Relaxed surfaces of Ra2P (I4/mmm)

Miller indices refer to the conventional cell with roughly a = 5.2 Å, c = 17.4 Å. A slab's termination, or an adsorbate's site, needn't be the most stable one. Unless it was free, the lattice is the bulk crystal's, which may come from another functional.

A (103) slab (16 P and 32 Ra atoms), relaxed in r2SCAN+D4 with the first 18 atoms held:
48
Lattice="5.1601 0 0 0 23.6688 0 0 0 31.5337" pbc="T T F"
P 2.58 10.233 13.397
P 0 22.068 13.397
Ra 2.58 6.772 13.815
Ra 0 18.606 13.815
P 2.58 3.311 14.233
P 0 15.145 14.233
Ra 0 0.877 15.539
Ra 2.58 12.711 15.539
Ra 0 5.085 15.767
Ra 2.58 16.919 15.767
Ra 0 9.292 15.994
Ra 2.58 21.127 15.994
P 2.58 6.859 17.301
P 0 18.693 17.301
Ra 2.58 3.397 17.719
Ra 0 15.231 17.719
P 0 11.77 18.136
P 2.58 23.604 18.136
Ra 2.58 7.147 7.571
Ra 2.58 11.594 7.742
Ra 0 22.71 8.321
Ra 2.58 3.144 8.617
Ra 0 15.494 8.615
P 0 1.653 9.937
P 2.58 13.789 9.853
P 2.58 6.066 10.497
P 0 17.994 10.607
Ra 0 8.367 11.065
Ra 2.58 20.042 11.051
Ra 0 4.165 11.877
Ra 0 12.413 11.991
Ra 2.58 16.064 11.968
Ra 2.58 0.43 12.108
Ra 0 21.573 19.426
Ra 2.58 9.59 19.543
Ra 0 5.939 19.565
Ra 2.58 17.839 19.657
Ra 0 1.962 20.483
Ra 2.58 13.636 20.468
P 2.58 4.009 20.926
P 0 15.937 21.037
P 2.58 20.35 21.597
P 0 8.214 21.681
Ra 2.58 6.51 22.919
Ra 0 18.859 22.916
Ra 2.58 22.962 23.213
Ra 0 10.409 23.792
Ra 0 14.857 23.963

A (103) slab (8 P and 16 Ra atoms), relaxed in r2SCAN+D4 with the first 9 atoms held:
24
Lattice="5.1601 0 0 -2.5801 11.8344 0 0 0 31.3063" pbc="T T F"
P 2.58 10.233 13.397
Ra 2.58 6.772 13.815
P 2.58 3.311 14.233
Ra 0 0.877 15.539
Ra 0 5.085 15.767
Ra 0 9.292 15.994
P 2.58 6.859 17.301
Ra 2.58 3.397 17.719
P 0 11.77 18.136
Ra 0.004 6.798 8.137
Ra 2.582 3.206 8.418
Ra 2.581 10.858 8.552
P 0.002 1.84 9.924
P 2.583 6.263 10.285
Ra -0.002 8.724 11.638
Ra 0.001 4.332 11.827
Ra 2.581 0.771 12.063
Ra 2.58 9.791 19.534
Ra 0 6.077 19.577
Ra 0 2.105 20.64
P 2.58 4.16 20.927
P 0 8.361 21.754
Ra 2.58 6.683 22.913
Ra 0 10.938 23.408

A (110) slab (8 P and 16 Ra atoms), relaxed in r2SCAN+D4:
24
Lattice="7.2975 0 0 -3.6488 8.9522 0 0 0 30.515" pbc="T T F"
Ra 1.056 0 7.93
Ra 3.571 3.313 10.044
Ra -0.078 5.639 10.044
P 0.31 2.41 10.117
P 3.959 6.542 10.117
Ra 5.6 0 10.825
Ra 1.948 0 11.885
P 3.77 2.452 13.377
P 0.122 6.5 13.377
Ra -0.016 3.236 13.497
Ra 3.633 5.716 13.497
Ra 5.356 0 14.769
Ra 1.707 0 15.746
Ra 3.633 3.236 17.018
Ra -0.016 5.716 17.018
P 0.122 2.452 17.138
P 3.77 6.5 17.138
Ra 5.597 0 18.63
Ra 1.951 0 19.69
P 3.959 2.41 20.398
P 0.31 6.542 20.398
Ra -0.078 3.313 20.471
Ra 3.571 5.639 20.471
Ra 4.704 0 22.585

A (101) slab (12 P and 24 Ra atoms), relaxed in r2SCAN+D4 with the first 14 atoms held:
36
Lattice="5.1601 0 0 0 18.6332 0 0 0 30.7949" pbc="T T F"
Ra 2.58 8.602 12.918
Ra 0 17.919 12.918
Ra 2.58 2.487 13.841
Ra 0 11.804 13.841
P 2.58 5.634 14.748
P 0 14.951 14.748
Ra 0 7.888 15.397
Ra 2.58 17.204 15.397
P 0 0.824 16.047
P 2.58 10.141 16.047
Ra 0 3.972 16.954
Ra 2.58 13.288 16.954
Ra 2.58 7.173 17.877
Ra 0 16.49 17.877
Ra 0 16.302 6.983
Ra 2.58 3.492 9.317
Ra 0 8.268 9.438
Ra 0 12.655 9.547
Ra 2.58 18.205 9.873
P 0 15.959 10.118
P 2.58 6.497 10.268
P 0 2.212 11.158
P 2.58 11.638 11.416
Ra 2.58 14.769 12.167
Ra 0 5.303 12.271
Ra 2.58 1.156 18.524
Ra 0 10.323 18.628
P 0 13.453 19.379
P 2.58 4.247 19.637
P 0 18.595 20.527
P 2.58 9.133 20.677
Ra 0 6.887 20.922
Ra 2.58 12.437 21.248
Ra 2.58 16.824 21.357
Ra 0 2.967 21.478
Ra 2.58 8.79 23.812

A (001) slab (4 P and 8 Ra atoms), relaxed in r2SCAN+D4:
12
Lattice="5.1601 0 0 0 5.1601 0 0 0 33.8245" pbc="T T F"
Ra 0.229 4.974 7.598
P 0.24 4.976 10.621
Ra 2.81 2.39 10.939
Ra 0.232 4.967 13.681
P 2.794 2.387 14.581
Ra 0.214 2.385 16.69
Ra 2.795 4.966 17.253
P 2.794 2.386 19.363
Ra 0.214 4.949 20.262
Ra 2.791 2.371 23.005
P 0.204 4.941 23.322
Ra 0.207 4.951 26.345
